Relaxed point defects in Y2Mo3O12 (Pba2)

Each is one defect in a periodic cell, named by the atoms that it adds and removes. Nearby atoms may have rearranged, and its site needn't be the most stable one. Unless it was free, the lattice is the bulk crystal's, which may come from another functional.

O in place of one Y atom (Mo12O49Y7, charge -2, atomic moments summing to 0.8 μB), loosely relaxed in r2SCAN:
68
Lattice="10.3194 0 0 0 10.3525 0 0 0 10.6012" pbc="T T T"
Y 5.044 7.152 0.039
Y 10.192 8.468 0.041
Y 5.23 3.265 0.063
O 9.132 6.43 0.287
O 6.312 1.219 0.402
O 3.513 1.764 0.439
O 8.561 3.598 0.389
O 1.09 4.268 0.377
O 4.032 9.247 0.373
O 3.817 5.155 0.464
O 1.647 7.064 0.496
O 6.684 8.621 0.474
O 6.418 5.333 0.55
O 1.377 10.102 0.633
O 8.904 10.277 0.6
Mo 3.02 0.17 1.044
Mo 8.169 5.122 1.012
Mo 2.11 5.45 1.035
Mo 7.224 10.203 1.054
O 5.412 3.265 2.323
O 4.831 7.216 2.352
O 10 8.274 2.365
O 3.205 0.21 2.805
O 0.531 1.729 2.769
O 8.345 5.052 2.785
O 2.01 5.448 2.812
O 7.104 10.158 2.816
Mo 5.108 3.069 4.034
Mo 5.168 7.318 4.069
Mo 0.009 8.223 4.074
O 5.257 1.332 4.431
Mo 0.061 2.062 4.359
O 3.459 3.565 4.393
O 6.804 6.793 4.409
O 1.618 8.851 4.419
O 8.714 1.514 4.587
O 0.088 3.867 4.608
O 10.258 6.511 4.623
O 5.025 9.027 4.618
O 6.316 4.012 4.889
O 3.987 6.334 4.913
O 9.088 9.13 4.916
Y 3.218 0.114 5.011
Y 8.388 5.102 5.036
Y 1.923 5.225 4.991
Y 7.088 10.311 5.055
O 1.275 1.268 5.424
O 3.74 1.753 6.594
O 6.825 1.314 6.749
O 8.499 3.686 6.744
O 1.829 6.67 6.7
O 1.912 3.86 6.804
O 8.382 6.463 6.818
O 6.846 8.859 6.751
O 3.151 9.239 6.87
Mo 2.715 2.602 7.714
Mo 7.656 2.5 7.784
Mo 7.597 7.681 7.824
Mo 2.447 7.9 7.796
O 2.234 0.849 8.725
O 8.804 1.644 8.687
O 1.176 1.662 8.675
O 1.113 8.507 8.743
O 6.343 6.932 8.803
O 6.458 3.287 8.864
O 3.704 3.394 8.87
O 3.639 7.193 8.871
O 8.745 8.48 8.876

O in place of one Mo atom (Mo11O49Y8, charge +2), loosely relaxed in r2SCAN:
68
Lattice="10.3194 0 0 0 10.3525 0 0 0 10.6012" pbc="T T T"
Y 10.264 1.977 0.025
Y 5.23 3.301 0.082
O 1.262 6.468 0.08
O 6.476 9.063 0.226
O 9.117 4.009 0.321
O 3.681 8.903 0.444
O 1.305 0.072 0.504
O 3.859 5.292 0.549
O 6.553 5.315 0.461
O 3.882 1.455 0.607
O 6.72 1.584 0.609
O 1.555 3.612 0.579
O 9.062 10.283 0.615
Mo 2.116 5.211 0.929
O 8.957 6.883 0.9
Mo 3.003 0.021 1.099
Mo 8.225 5.289 1.128
Mo 7.315 10.349 1.063
O 5.169 7.315 2.285
O 10.317 2.04 2.356
O 5.377 3.437 2.372
O 0.865 8.047 2.437
O 1.8 5.52 2.7
O 8.176 4.902 2.842
O 1.911 7.461 2.761
O 7.181 10.1 2.801
O 2.98 10.252 2.861
Mo 5.165 7.386 4.033
Mo 10.252 2.155 4.096
Mo 5.038 3.168 4.056
O 5.175 1.403 4.439
O 3.369 3.614 4.379
O 10.163 7.894 4.52
O 8.71 1.493 4.616
O 0.021 3.904 4.583
O 10.167 6.551 4.555
O 6.654 6.692 4.615
O 9.009 8.413 4.595
O 5.092 9.101 4.617
O 3.788 6.48 4.666
O 1.249 1.225 4.8
Y 6.976 0.088 5.04
O 6.209 4.008 5.04
Y 3.295 0.237 5.079
Y 8.227 5.077 5.115
Y 1.918 5.229 5.082
O 3.067 9.011 6.544
O 7.218 8.966 6.642
O 8.507 3.663 6.809
O 1.95 3.891 6.835
O 8.534 6.456 6.819
O 1.652 6.602 6.801
O 6.841 1.36 6.853
O 3.442 1.482 6.907
Mo 2.473 7.848 7.735
Mo 7.776 7.728 7.77
Mo 7.68 2.529 7.871
Mo 2.607 2.673 7.914
O 6.456 7.067 8.706
O 3.744 7.175 8.744
O 1.333 8.669 8.785
O 8.838 1.725 8.93
O 1.314 1.948 8.864
O 6.523 3.368 8.895
O 8.933 8.411 8.904
O 3.741 3.421 9.028
Y 5.154 7.209 10.539
Y 0.035 8.468 10.539

O in place of one Mo atom (Mo11O49Y8, charge +4), loosely relaxed in r2SCAN:
68
Lattice="10.3194 0 0 0 10.3525 0 0 0 10.6012" pbc="T T T"
O 6.185 0.953 0.024
Y 9.873 8.488 0.041
O 3.858 8.971 0.025
O 1.742 4 0.125
Y 5.451 7.071 0.139
O 3.054 7.729 0.147
O 9.125 6.357 0.229
O 1.262 10.266 0.425
O 3.519 1.612 0.549
O 6.45 5.136 0.505
O 8.958 0.175 0.649
O 8.819 3.491 0.612
O 7.012 8.544 0.674
Mo 2.916 0.071 0.993
Mo 8.216 5.079 1.027
Mo 7.214 10.277 1.003
O 2.21 4.565 1.241
O 3.513 4.727 1.376
O 0.487 2.042 2.211
O 5.48 3.022 2.191
O 1.397 4.815 2.24
O 0.146 8.196 2.196
O 5.008 7.243 2.307
O 6.876 0.231 2.665
O 8.308 5.318 2.735
O 3.031 10.239 2.692
Mo 0.143 2.169 3.945
Mo 5.167 3.058 3.929
Mo 0.001 8.208 3.965
Mo 5.041 7.357 4.071
O 3.64 3.878 4.247
O 8.949 1.405 4.364
O 0.058 3.911 4.408
O 8.787 8.914 4.413
O 5.051 1.38 4.569
O 0.055 6.51 4.579
O 5.064 9.089 4.553
O 6.539 3.82 4.691
O 6.48 6.592 4.677
O 3.552 6.663 4.708
O 1.364 9.039 4.687
O 1.509 1.477 4.791
Y 7.086 0.087 4.957
Y 1.927 5.152 5.044
Y 8.362 5.218 5.071
Y 3.199 0.027 5.162
O 6.871 9.006 6.632
O 7.095 1.423 6.718
O 8.694 3.778 6.733
O 2.065 3.824 6.764
O 8.383 6.607 6.831
O 3.39 1.305 7.016
O 1.769 6.457 6.992
O 3.129 8.898 7.013
Mo 7.508 7.825 7.74
Mo 7.924 2.566 7.755
Mo 2.75 2.679 7.899
Mo 2.325 7.732 7.985
O 6.164 7.121 8.684
O 9.117 1.731 8.752
O 6.804 3.33 8.888
O 4.001 3.47 8.868
O 1.014 8.418 8.886
O 8.577 8.641 8.886
O 1.521 2.141 9.052
O 3.346 6.99 9.563
Y 5.373 3.069 10.533
Y 10.304 1.93 10.598

O in place of one Mo atom (Mo11O49Y8, charge -2, atomic moments summing to 1.7 μB), loosely relaxed in r2SCAN:
68
Lattice="10.3194 0 0 0 10.3525 0 0 0 10.6012" pbc="T T T"
O 6.288 1.19 0.088
Y 5.015 7.192 0.122
O 1.12 4.09 0.209
Y 10.251 8.454 0.168
O 3.994 9.271 0.222
O 8.965 0.182 0.374
O 3.537 1.803 0.471
O 8.678 3.48 0.54
O 3.815 5.106 0.499
O 6.491 5.326 0.467
O 9.201 6.358 0.49
O 6.709 8.712 0.62
O 1.318 10.296 0.556
O 1.601 6.977 0.676
Mo 7.256 10.349 0.947
Mo 3.056 0.194 0.986
Mo 2.102 5.312 1.016
Mo 8.166 5.073 1.082
O 0.328 1.949 2.214
O 5.428 3.179 2.261
O 4.748 7.155 2.329
O 9.341 8.794 2.311
O 7.086 0.318 2.644
O 3.291 0.139 2.704
O 1.978 5.108 2.728
O 8.185 5.063 2.826
O 9.795 8.452 3.556
Mo 0.162 1.901 3.98
Mo 5.076 3.027 3.997
Mo 4.728 7.349 4.104
O 3.047 8.159 4.349
O 3.406 3.383 4.361
O 5.28 1.333 4.523
O 8.871 1.381 4.465
O 8.913 8.705 4.536
O 0.397 3.53 4.573
O 6.462 6.87 4.591
O 1.341 0.803 4.689
O 10.186 5.966 4.738
O 5.321 9.109 4.698
O 6.251 3.967 4.898
O 4.074 5.89 4.888
Y 7.121 10.318 4.944
Y 3.421 10.197 5.024
Y 1.948 5.187 5.064
Y 8.007 5.463 5.074
O 8.488 3.835 6.605
O 3.42 1.446 6.725
O 7.063 1.397 6.765
O 1.776 6.684 6.768
O 7.275 9.111 6.825
O 1.936 3.883 6.914
O 8.331 6.497 7.048
O 3.265 9.092 7.049
Mo 7.831 2.656 7.717
Mo 2.714 2.605 7.825
Mo 2.439 7.818 7.926
Mo 7.641 7.827 7.949
O 9.148 1.985 8.692
O 3.987 3.337 8.797
O 6.699 3.423 8.839
O 6.206 7.284 8.814
O 1.566 1.804 8.912
O 1.138 8.515 8.898
O 3.532 6.985 9.031
O 8.79 8.426 9.136
Y 0.069 1.994 10.569
Y 5.268 3.281 10.591

O in place of one Mo atom (Mo11O49Y8, charge +3, atomic moments summing to 0.9 μB), loosely relaxed in r2SCAN:
68
Lattice="10.3194 0 0 0 10.3525 0 0 0 10.6012" pbc="T T T"
Y 10.26 1.941 0.033
Y 5.265 3.259 0.072
O 9.031 3.915 0.322
O 6.547 8.953 0.296
O 3.73 8.952 0.442
O 1.283 0.016 0.524
O 3.83 5.264 0.512
O 6.525 5.315 0.479
O 3.796 1.515 0.599
O 6.653 1.488 0.607
O 1.474 3.717 0.573
O 9.056 10.283 0.579
O 9.018 6.811 0.716
Mo 2.112 5.274 0.871
Mo 2.994 0.043 1.094
Mo 8.224 5.271 1.072
Mo 7.325 10.299 1.082
O 5.016 7.262 2.309
O 0.043 2.043 2.361
O 5.368 3.437 2.355
O 1.021 8.041 2.385
O 1.763 5.802 2.693
O 8.25 4.988 2.804
O 1.992 7.387 2.785
O 7.244 10.068 2.823
O 2.984 10.282 2.853
Mo 5.01 3.175 4.035
Mo 10.256 2.177 4.096
Mo 5.121 7.375 4.052
O 3.335 3.635 4.339
O 5.15 1.416 4.433
O 8.694 1.54 4.584
O 0.043 3.941 4.558
O 10.197 6.618 4.641
O 6.641 6.692 4.563
O 5.078 9.103 4.591
O 1.229 1.233 4.824
O 3.764 6.485 4.761
O 10.12 7.938 4.771
O 8.946 8.389 4.891
Y 6.944 0.128 5.029
O 6.181 4.02 5.017
Y 3.274 0.237 5.074
Y 8.199 5.055 5.072
Y 1.927 5.183 5.206
O 3.04 8.96 6.484
O 7.118 8.924 6.585
O 8.517 3.658 6.779
O 8.516 6.434 6.783
O 6.858 1.346 6.872
O 3.47 1.438 6.93
O 1.919 3.815 6.892
O 1.625 6.568 6.9
Mo 7.754 7.728 7.719
Mo 2.488 7.855 7.743
Mo 7.715 2.525 7.866
Mo 2.64 2.614 7.955
O 6.498 7.071 8.727
O 3.781 7.21 8.747
O 8.951 8.485 8.755
O 1.379 8.743 8.772
O 8.887 1.718 8.907
O 6.578 3.371 8.905
O 1.395 1.872 8.953
O 3.783 3.409 9.024
Y 10.31 8.497 10.43
Y 5.161 7.217 10.547
O 1.362 6.52 10.551

O in place of one Mo atom (Mo11O49Y8, charge +1, atomic moments summing to 0.8 μB), loosely relaxed in r2SCAN:
68
Lattice="10.3194 0 0 0 10.3525 0 0 0 10.6012" pbc="T T T"
Y 10.3 1.984 0.002
Y 5.213 3.317 0.023
O 9.002 3.908 0.304
O 1.352 6.651 0.306
O 6.496 8.98 0.285
O 3.807 1.516 0.363
O 1.437 3.724 0.398
O 3.723 8.967 0.446
O 1.297 0.054 0.511
O 3.852 5.252 0.502
O 6.494 5.27 0.511
O 6.639 1.51 0.573
O 9.044 10.294 0.572
O 8.931 6.825 0.715
Mo 3.022 0.101 1.025
Mo 2.118 5.217 0.988
Mo 8.197 5.259 1.08
Mo 7.308 10.319 1.06
O 0.007 2.022 2.327
O 5.269 3.313 2.328
O 5.057 7.265 2.306
O 0.686 8.465 2.547
O 1.962 5.248 2.729
O 3.118 0.164 2.783
O 8.232 4.981 2.805
O 1.797 8.03 2.846
O 7.212 10.094 2.8
Mo 10.267 2.113 4.07
Mo 5.115 3.106 4.053
Mo 5.118 7.36 4.051
O 5.305 1.359 4.493
O 3.496 3.568 4.541
O 8.765 1.384 4.607
O 10.313 3.853 4.562
O 10.221 6.532 4.617
O 6.622 6.682 4.603
O 5.081 9.088 4.586
O 3.746 6.497 4.74
O 1.301 1.221 4.754
O 6.356 3.996 4.892
O 10.142 7.92 4.861
O 8.913 8.347 4.862
Y 3.351 0.278 5.047
Y 1.888 5.195 5.054
Y 8.319 5.167 5.084
Y 7.066 10.288 5.064
O 2.964 9.021 6.451
O 6.959 1.284 6.827
O 8.509 3.673 6.762
O 1.845 3.803 6.804
O 6.942 8.863 6.762
O 3.499 1.484 6.884
O 8.461 6.434 6.898
O 1.725 6.522 6.863
Mo 2.478 7.863 7.7
Mo 7.73 2.514 7.826
Mo 7.697 7.694 7.843
Mo 2.622 2.658 7.882
O 3.81 7.299 8.701
O 6.537 3.309 8.847
O 1.323 8.646 8.767
O 8.917 1.755 8.886
O 1.408 1.862 8.878
O 3.76 3.499 8.922
O 6.505 6.943 8.882
O 8.904 8.486 8.854
Y 0.006 8.469 10.499
Y 5.095 7.177 10.581

O in place of one Mo atom (Mo11O49Y8, charge -1, atomic moments summing to 2.5 μB), loosely relaxed in r2SCAN:
68
Lattice="10.3194 0 0 0 10.3525 0 0 0 10.6012" pbc="T T T"
Y 5.246 3.256 0.007
O 6.291 1.186 0.085
Y 5.043 7.16 0.074
Y 10.211 8.45 0.122
O 3.956 9.204 0.242
O 1.128 4.07 0.262
O 8.956 0.18 0.388
O 9.161 6.371 0.401
O 8.695 3.481 0.53
O 3.812 5.122 0.501
O 6.479 5.291 0.492
O 3.536 1.727 0.561
O 6.694 8.717 0.607
O 1.291 10.274 0.568
O 1.556 6.962 0.687
Mo 3.024 0.115 1.03
Mo 2.101 5.316 1.04
Mo 7.246 10.349 0.956
Mo 8.178 5.074 1.055
O 0.347 1.951 2.25
O 5.427 3.15 2.283
O 4.807 7.125 2.346
O 9.236 8.741 2.269
O 7.055 0.346 2.653
O 2.024 5.128 2.759
O 8.262 5.09 2.8
O 3.204 10.318 2.76
O 9.717 8.553 3.523
Mo 0.168 1.963 4.005
Mo 5.126 3.024 4.02
Mo 4.937 7.36 4.088
O 2.949 8.056 4.272
O 3.527 3.581 4.426
O 8.887 1.405 4.48
O 0.323 3.625 4.549
O 6.517 6.685 4.522
O 8.797 8.739 4.484
O 5.203 1.312 4.565
O 10.261 6.128 4.623
O 5.32 9.087 4.567
O 1.388 0.924 4.745
Y 7.138 0.05 4.944
O 6.374 3.909 4.867
Y 1.946 5.247 5.088
Y 8.215 5.338 5.07
O 3.968 6.269 5.144
Y 3.373 10.217 5.067
O 8.563 3.831 6.679
O 3.411 1.402 6.753
O 7.076 1.414 6.768
O 1.644 6.655 6.841
O 7.123 9.075 6.755
O 1.939 3.856 6.886
O 8.367 6.544 6.943
O 3.265 9.008 6.954
Mo 2.699 2.588 7.83
Mo 7.842 2.648 7.761
Mo 2.431 7.788 7.918
Mo 7.639 7.834 7.879
O 9.126 1.94 8.734
O 3.965 3.307 8.818
O 6.273 7.213 8.801
O 1.546 1.809 8.919
O 6.694 3.416 8.86
O 1.201 8.552 8.921
O 3.554 6.953 8.989
O 8.802 8.502 9.017
Y 0.074 1.984 10.593

Y in place of one O atom (Mo12O47Y9, charge +1, atomic moments summing to 1.7 μB), loosely relaxed in r2SCAN:
68
Lattice="10.3194 0 0 0 10.3525 0 0 0 10.6012" pbc="T T T"
Y 5.106 7.049 0.022
O 3.828 1.473 0.103
O 8.954 3.61 0.218
O 6.578 8.788 0.2
O 8.927 6.541 0.335
O 6.569 1.338 0.392
O 3.821 4.996 0.405
O 1.294 6.513 0.402
O 1.325 0.106 0.508
O 6.488 5.119 0.499
O 9.042 10.324 0.528
O 3.803 9.059 0.837
Mo 8.235 5.06 0.926
Mo 3.029 0.25 1.048
Mo 2.123 5.069 0.97
Mo 7.288 10.2 0.96
O 1.316 3.263 1.065
O 5.292 3.072 2.204
O 4.991 7.014 2.293
O 10.122 8.422 2.269
O 8.432 4.964 2.66
O 7.084 9.992 2.68
O 2.934 0.871 2.755
O 2.005 5.069 2.831
Y 1.549 2.847 3.25
Mo 5.118 2.996 3.935
Mo 5.212 7.269 4.011
Mo 0.058 8.326 3.995
O 8.447 1.436 4.34
O 3.426 3.448 4.363
O 6.882 6.874 4.395
O 1.708 8.837 4.359
O 4.943 9.001 4.425
O 5.275 1.303 4.481
O 10.261 6.602 4.496
O 0.216 3.93 4.695
O 6.332 4.017 4.666
O 1.132 1.347 4.864
Y 8.448 5.163 4.924
O 4.037 6.299 4.888
O 9.141 9.204 4.86
Y 3.117 0.172 5.019
Y 7.006 10.129 4.983
Y 1.909 5.475 5.094
Mo 9.719 2.159 5.291
O 8.626 3.506 6.419
O 3.43 1.586 6.703
O 6.889 8.689 6.721
O 6.867 1.088 6.817
O 2.086 4.114 6.817
O 8.424 6.302 6.831
O 1.706 6.865 6.83
O 3.27 9.223 6.838
Mo 7.901 2.243 7.62
Mo 2.772 2.814 7.762
Mo 7.671 7.553 7.815
Mo 2.524 8.019 7.873
O 9.038 1.434 8.694
O 6.891 3.246 8.695
O 4.085 3.482 8.709
O 1.497 2.167 8.811
O 8.895 8.356 8.806
O 6.464 6.812 8.861
O 3.703 7.242 8.932
O 1.34 8.792 8.917
Y 0.024 1.868 10.373
Y 5.394 3.2 10.442
Y 10.263 8.371 10.582

Y in place of one O atom (Mo12O47Y9, charge +3), loosely relaxed in r2SCAN:
68
Lattice="10.3194 0 0 0 10.3525 0 0 0 10.6012" pbc="T T T"
Y 5.194 3.253 0.1
O 8.994 3.702 0.073
Y 10.276 8.509 0.13
O 4.121 9.277 0.174
O 1.361 10.34 0.255
O 9.176 6.479 0.365
O 6.818 8.725 0.365
O 6.393 1.282 0.451
O 6.586 5.211 0.515
O 3.88 5.265 0.514
O 3.55 1.746 0.571
O 9.043 0.083 0.693
Mo 2.175 5.688 0.85
Mo 3.069 0.099 0.927
O 1.992 7.422 0.851
Mo 8.31 5.075 0.973
Mo 7.277 10.255 1.07
O 0.219 2.262 2.171
O 5.158 7.271 2.291
O 9.953 8.317 2.34
O 5.37 3.206 2.408
O 1.72 5.115 2.45
O 8.453 4.848 2.711
O 3.118 10.261 2.659
O 7.057 10.111 2.794
Mo 10.29 2.143 3.918
Mo 5.268 7.278 4.035
Mo 10.292 8.169 4.049
Mo 5.112 3.012 4.125
O 8.674 1.592 4.289
O 1.638 8.592 4.372
O 3.495 3.607 4.529
O 1.163 1.054 4.563
O 5.131 1.272 4.564
O 10.181 6.43 4.554
O 6.835 6.638 4.552
O 5.126 8.96 4.648
O 0.147 3.775 4.735
Y 1.956 5.215 4.702
O 3.896 6.374 4.673
O 9.143 9.164 4.911
O 6.423 3.844 4.975
Y 8.373 5.025 5.036
Y 3.148 10.251 4.974
Y 7.109 10.281 5.033
O 2.996 1.351 6.698
O 7.004 1.356 6.731
O 2.97 8.736 6.734
O 7.122 8.73 6.699
O 1.685 5.971 6.919
O 8.801 3.675 7.077
O 8.844 6.297 7.135
Mo 2.44 7.451 7.78
Mo 7.767 2.406 7.899
Mo 2.57 2.509 7.947
Mo 7.852 7.664 7.87
Y 0.103 4.864 8.17
O 0.904 2.734 8.676
O 6.573 6.949 8.823
O 3.737 6.958 8.834
O 1.149 7.987 8.823
O 8.802 1.433 8.909
O 6.59 3.193 8.915
O 3.848 3.259 8.855
O 8.867 8.587 8.946
O 1.159 5.072 10.132
Y 10.281 1.828 10.578
Y 5.206 7.202 10.593

Y in place of one O atom (Mo12O47Y9, charge +5), loosely relaxed in r2SCAN:
68
Lattice="10.3194 0 0 0 10.3525 0 0 0 10.6012" pbc="T T T"
Y 5.157 7.155 0.059
Y 10.11 8.33 0.069
O 6.274 1.167 0.313
O 3.874 5.076 0.259
O 9.069 6.087 0.405
O 1.488 6.799 0.513
O 9.01 0.048 0.563
O 3.276 1.738 0.598
O 6.82 8.611 0.625
O 1.368 10.049 0.606
O 1.355 3.786 0.711
O 6.545 4.935 0.748
O 4.118 9.212 0.738
O 8.911 3.131 1.012
Mo 2.25 5.314 0.969
Mo 7.272 10.253 1.048
Mo 2.987 0.079 1.191
Mo 8.224 4.817 1.173
O 0.41 1.753 2.262
O 4.916 6.952 2.314
O 4.896 2.981 2.426
O 10.019 8.196 2.37
Y 2.441 2.783 2.712
O 2.439 5.183 2.732
O 7.177 0.042 2.783
O 2.929 0.524 2.956
O 8.604 4.695 2.979
Mo 9.605 2.883 3.078
O 0.564 3.636 4.046
Mo 5.285 7.224 3.999
O 8.586 1.999 4.103
Mo 0.039 8.161 4.08
Mo 5.147 2.997 4.193
O 6.954 6.775 4.327
O 1.675 8.748 4.392
O 5.185 8.982 4.405
O 3.481 3.512 4.626
O 10.315 6.412 4.625
O 5.293 1.32 4.754
O 6.426 4.025 4.763
O 9.153 9.145 4.88
O 4.106 6.343 4.95
Y 3.368 10.08 5.119
Y 7.167 10.253 5.085
Y 2.057 5.376 5.225
Y 8.348 5.329 5.291
O 2.751 1.476 6.219
O 8.708 3.749 6.744
O 7.225 1.343 6.768
O 1.872 6.803 6.839
O 6.787 8.879 6.788
O 1.821 4.027 6.959
O 8.505 6.616 6.988
O 3.313 9.232 7.111
Mo 2.51 2.541 7.606
Mo 7.89 2.593 7.8
Mo 7.574 7.779 7.923
Mo 2.459 7.977 8.009
O 3.982 2.886 8.516
O 1.437 1.768 8.758
O 6.694 3.388 8.842
O 9.044 1.882 8.906
O 6.401 6.886 8.894
O 1.095 8.63 8.901
O 8.651 8.607 9.027
O 3.574 7.259 9.159
Y 5.147 3.064 10.383
Y 0.153 1.684 10.493

Y in place of one O atom (Mo12O47Y9, charge -1), loosely relaxed in r2SCAN:
68
Lattice="10.3194 0 0 0 10.3525 0 0 0 10.6012" pbc="T T T"
Y 0.096 1.984 -0.001
Y 5.079 7.092 0.043
Y 10.243 8.496 0.013
Y 5.269 3.258 0.061
O 9.183 6.466 0.225
O 6.32 1.155 0.327
O 1.105 4.073 0.336
O 4.021 9.216 0.273
O 8.982 0.061 0.511
O 3.564 1.735 0.518
O 8.717 3.47 0.48
O 3.869 5.032 0.509
O 1.632 7.1 0.529
O 6.76 8.615 0.486
O 1.338 10.312 0.506
O 6.381 5.26 0.613
Mo 8.204 5.151 0.852
Mo 3.056 0.13 1.012
Mo 2.18 5.485 0.965
Mo 7.268 10.21 1.026
O 0.187 1.989 2.244
O 5.451 3.117 2.341
O 4.762 7.202 2.321
O 10.016 8.286 2.337
Y 0.133 4.253 2.468
O 8.378 5.11 2.737
O 3.177 0.05 2.76
O 7.133 10.207 2.771
O 2.034 5.369 2.856
Mo 5.165 7.326 4.03
Mo 10.25 1.896 4.108
Mo 5.134 3.011 4.057
Mo 10.307 8.087 4.054
O 6.806 6.797 4.345
O 3.517 3.579 4.402
O 8.545 1.575 4.522
O 10.256 6.281 4.472
O 1.587 8.69 4.461
O 5.208 1.291 4.585
O 5.081 9.034 4.556
O 6.307 3.986 4.931
O 9.06 8.984 4.902
O 1.353 1.293 5.002
Y 8.235 5.129 5.016
O 4.023 6.376 4.981
Y 3.191 0.047 5.054
Y 2.094 5.259 5.102
Y 7.093 10.325 5.066
O 8.579 3.709 6.731
O 3.506 1.456 6.795
O 1.953 3.883 6.824
O 8.387 6.483 6.793
O 1.699 6.677 6.795
O 6.854 8.88 6.783
O 3.282 9.041 6.82
O 7.003 1.304 6.884
Mo 7.836 2.538 7.824
Mo 2.724 2.644 7.828
Mo 7.642 7.702 7.823
Mo 2.487 7.851 7.844
O 9.089 1.776 8.791
O 3.961 3.386 8.828
O 8.839 8.498 8.839
O 1.263 8.65 8.811
O 1.55 1.865 8.88
O 6.713 3.347 8.919
O 6.436 6.937 8.851
O 3.639 7.045 8.91

Y in place of one O atom (Mo12O47Y9, charge +2, atomic moments summing to 0.9 μB), loosely relaxed in r2SCAN:
68
Lattice="10.3194 0 0 0 10.3525 0 0 0 10.6012" pbc="T T T"
Y 5.156 3.265 0.051
O 8.97 3.695 0.086
Y 10.278 8.491 0.147
O 4.105 9.255 0.158
O 6.798 8.72 0.334
O 1.352 10.336 0.286
O 6.388 1.275 0.431
O 6.563 5.202 0.514
O 9.143 6.491 0.456
O 3.555 1.723 0.557
O 3.865 5.284 0.56
O 9.03 0.055 0.674
Mo 3.068 0.082 0.928
Mo 2.159 5.7 0.905
O 1.975 7.437 0.909
Mo 8.285 5.058 0.992
Mo 7.266 10.245 1.049
O 0.193 2.283 2.141
O 5.157 7.275 2.292
O 5.406 3.195 2.374
O 9.978 8.338 2.373
O 1.725 5.115 2.508
O 8.42 4.812 2.73
O 3.14 10.25 2.66
O 7.052 10.089 2.776
Mo 10.258 2.136 3.882
Mo 5.26 7.272 4.037
Mo 5.149 2.998 4.089
Mo 10.315 8.161 4.078
O 8.645 1.569 4.26
O 1.651 8.603 4.415
O 1.135 1.035 4.488
O 5.161 1.258 4.528
O 3.535 3.594 4.48
O 6.828 6.63 4.549
O 10.201 6.417 4.561
O 0.128 3.754 4.724
O 3.893 6.362 4.676
O 5.129 8.953 4.654
Y 1.975 5.153 4.802
O 9.153 9.146 4.942
O 6.446 3.832 4.962
Y 7.113 10.25 5.023
Y 3.147 10.295 4.987
Y 8.387 5.022 5.056
O 2.928 1.436 6.586
O 6.985 1.329 6.715
O 7.129 8.707 6.708
O 3.034 8.803 6.751
O 1.684 6.099 6.928
O 8.795 3.642 7.051
O 8.826 6.266 7.09
Mo 2.459 7.538 7.803
Mo 7.751 2.391 7.875
Mo 2.61 2.635 7.866
Mo 7.863 7.615 7.861
Y 0.238 4.712 8.14
O 0.9 2.717 8.768
O 6.582 6.904 8.817
O 3.749 6.972 8.838
O 8.768 1.416 8.898
O 6.567 3.184 8.881
O 3.794 3.44 8.904
O 1.216 8.134 8.867
O 8.895 8.515 8.945
O 1.134 5.116 10.182
Y 10.28 1.828 10.542
Y 5.203 7.178 10.583

Y in place of one O atom (Mo12O47Y9, charge +4, atomic moments summing to 0.9 μB), loosely relaxed in r2SCAN:
68
Lattice="10.3194 0 0 0 10.3525 0 0 0 10.6012" pbc="T T T"
Y 5.186 7.098 0.037
Y 10.132 8.317 0.063
O 6.27 1.157 0.29
O 3.863 5.075 0.266
O 8.994 0.029 0.55
O 9.18 6.151 0.466
O 1.558 6.848 0.539
O 3.298 1.75 0.606
O 6.811 8.597 0.566
O 1.37 10.073 0.58
O 1.354 3.813 0.703
O 6.496 4.945 0.683
O 4.109 9.218 0.693
Mo 2.253 5.328 0.989
Mo 7.256 10.233 1.019
Mo 2.989 0.087 1.173
O 8.929 3.111 1.186
Mo 8.203 4.903 1.153
O 0.439 1.731 2.279
O 4.878 6.992 2.295
O 4.904 2.997 2.431
O 10.067 8.256 2.375
Y 2.39 2.774 2.718
O 2.45 5.174 2.751
O 7.139 10.339 2.754
O 2.947 0.512 2.95
O 8.612 4.565 3.026
Mo 9.577 2.839 3.115
Mo 5.258 7.228 3.983
O 8.552 1.912 4.129
O 0.59 3.606 4.06
Mo 0.065 8.181 4.085
Mo 5.129 2.995 4.196
O 6.927 6.766 4.289
O 1.696 8.767 4.423
O 5.176 8.979 4.416
O 3.457 3.473 4.639
O 0.005 6.426 4.599
O 5.296 1.314 4.753
O 6.375 4.038 4.804
O 4.081 6.328 4.919
O 9.17 9.154 4.886
Y 3.385 10.113 5.126
Y 7.2 10.293 5.054
Y 2.025 5.327 5.201
Y 8.338 5.314 5.216
O 2.776 1.452 6.324
O 8.686 3.779 6.726
O 7.238 1.345 6.766
O 1.877 6.763 6.823
O 6.822 8.91 6.759
O 8.507 6.628 6.921
O 1.808 4.019 6.973
O 3.34 9.181 7.081
Mo 2.491 2.556 7.675
Mo 7.872 2.621 7.787
Mo 7.599 7.787 7.879
Mo 2.485 7.932 7.987
O 3.949 2.935 8.588
O 1.401 1.82 8.832
O 6.629 3.392 8.777
O 6.411 6.904 8.84
O 9.01 1.942 8.929
O 1.131 8.588 8.889
O 8.691 8.588 8.991
O 3.605 7.208 9.127
Y 5.18 3.1 10.432
Y 0.08 1.746 10.567
